Crystal record: RbFeO6Cl (P312)

RbFeO6Cl was derived from NaFeO6I (P312; itself a constructed crystal) by replacing I by Cl, then replacing Na by Rb.

The geometry is from HSE06 (our DFT code, 420 eV cutoff) under symmetry constraints. Single-point runs followed with PBEsol+U+SOC (VASP; U = 5.3 eV on Fe d). Values from r2SCAN (our DFT code) follow a separate relaxation.

Computing times, on virtual CPUs of a shared AMD EPYC server
Method | k-points | One run
HSE06 (our DFT code) | 7×7×5 | 73 s on 6 CPUs
r2SCAN (our DFT code) | 7×7×5 | 1.7 min on 1 CPU
PBEsol+U+SOC (VASP) | 7×7×5 | not given
r2SCAN+rVV10 (our DFT code) | 7×7×5 | 60 s on 1 CPU
TM (VASP) | 7×7×5 | not given
PBE0 (our DFT code) | 5×5×4 | 1.9 min on 2 CPUs
HSE06+BSE (VASP) | 7×7×5 | not given
One run is the wall time to compute the 9-atom cell from scratch, at fixed geometry with those k-points, plus any analysis of its bands, orbitals and charges, which differs between methods. Semilocal runs correct the energies, forces and stresses of PBE0 (our DFT code) for a coarse k-mesh, and a single run's time leaves them out. The time of a method with +BSE in its name includes its semilocal bands and screening, but not the run whose gap it borrows.

Bulk RbFeO6Cl was computed with parallel spins. At its relaxed geometry under PBEsol, the lower of two antiparallel starts ends within 15 meV per magnetic atom, so the true order is left open. A review of the runs doubts the band gap from PBEsol+U+SOC (VASP), as the run may have ended in a false, metastable or unconverged electronic or spin state.

The crystal is trigonal (P312). Its primitive cell in extended XYZ format, in Å:
9
Lattice="4.6818 0 0 -2.3409 4.0545 0 0 0 6.3611" pbc="T T T"
O 1.79 0.128 4.143
O 3.676 1.487 4.143
O 1.556 2.44 4.143
O 3.125 2.44 2.218
O 2.891 0.128 2.218
O 1.006 1.487 2.218
Rb 0 0 0
Fe 0 2.703 3.181
Cl 2.341 1.352 3.181

At 0 K, HSE06 finds no imaginary vibration at the zone centre, though local-orbital AM05 in the program SIESTA finds it unstable, with imaginary vibration at the zone centre (down to 52i cm⁻¹).

Property | HSE06 | r2SCAN | PBEsol+U+SOC
Band gap (eV) | 3.12 | 0.82 | 0.67
Formation energy (eV/atom) | −0.321 | −0.505 | n/a
Spin moment per atom (μB) | 0.22 | 0.22 | 0.22
Volume per atom (Å³) | 13.42 | 13.52 | n/a

The machine-learned potential MACE-MPA-0 disagrees on the volume per atom, giving 16.14 Å³. PBE0 typically makes a semiconductor's gap 0.5 eV too wide. The hybrid PBE0 in our DFT code disagrees on the band gap, giving 3.92 eV. PBEsol+DMFT in the program w2dynamics has no result, as its Monte Carlo chains stayed in different states. Excitons were added by the Bethe-Salpeter equation (HSE06+BSE, in VASP), on r2SCAN bands moved rigidly to the gap of HSE06. In tests, such excitons' binding energies lay 10 to 90% above those of published calculations. The ions are held still. In a polar crystal their screening weakens the real binding, at times severalfold if it is well under 1 eV. In a magnet the binding energy is rough, and excitons that flip a spin are left out. HSE06's gap is often 1 to 3 eV too narrow in a wide-gap crystal, and about 1 eV in a thin film, which puts the excitons too low by as much, and an index up to 15% too high. In HSE06+BSE, the lowest direct exciton's binding energy is 1.77 eV and the lowest bright exciton's energy is 2.46 eV. The binding energy counts from the smallest direct gap, and that exciton is dark or weak.